Relaxed crystal structures

LiPbP (P63/mmc), relaxed in r2SCAN+rVV10:
{"group": "P6_3/mmc", "cell": {"a": 4.281, "c": 7.806}, "sites": [["Pb", "2a", 0, 0, 0], ["Li", "2c", "1/3", "2/3", 0.25], ["P", "2d", "1/3", "2/3", 0.75]]}

ZnTlP (P63/mmc), relaxed in r2SCAN+rVV10:
{"group": "P6_3/mmc", "cell": {"a": 4.011, "c": 9.915}, "sites": [["Tl", "2a", 0, 0, 0], ["Zn", "2c", "1/3", "2/3", 0.25], ["P", "2d", "1/3", "2/3", 0.75]]}

CaTlP (P63/mmc), relaxed in r2SCAN+rVV10:
{"group": "P6_3/mmc", "cell": {"a": 5.177, "c": 6.206}, "sites": [["Tl", "2a", 0, 0, 0], ["Ca", "2c", "1/3", "2/3", 0.25], ["P", "2d", "1/3", "2/3", 0.75]]}

KCaP (P63/mmc), relaxed in r2SCAN+rVV10:
{"group": "P6_3/mmc", "cell": {"a": 5.168, "c": 6.438}, "sites": [["K", "2a", 0, 0, 0], ["Ca", "2c", "1/3", "2/3", 0.25], ["P", "2d", "1/3", "2/3", 0.75]]}

BaTlP (P63/mmc), relaxed in r2SCAN+rVV10:
{"group": "P6_3/mmc", "cell": {"a": 5.542, "c": 6.715}, "sites": [["Tl", "2a", 0, 0, 0], ["Ba", "2c", "1/3", "2/3", 0.25], ["P", "2d", "1/3", "2/3", 0.75]]}

NaPbP (P63/mmc), relaxed in r2SCAN:
{"group": "P6_3/mmc", "cell": {"a": 4.788, "c": 7.053}, "sites": [["Pb", "2a", 0, 0, 0], ["Na", "2c", "1/3", "2/3", 0.25], ["P", "2d", "1/3", "2/3", 0.75]]}

YPtP (P63/mmc), relaxed in r2SCAN+rVV10:
{"group": "P6_3/mmc", "cell": {"a": 4.091, "c": 7.788}, "sites": [["Y", "2a", 0, 0, 0], ["Pt", "2c", "1/3", "2/3", 0.25], ["P", "2d", "1/3", "2/3", 0.75]]}
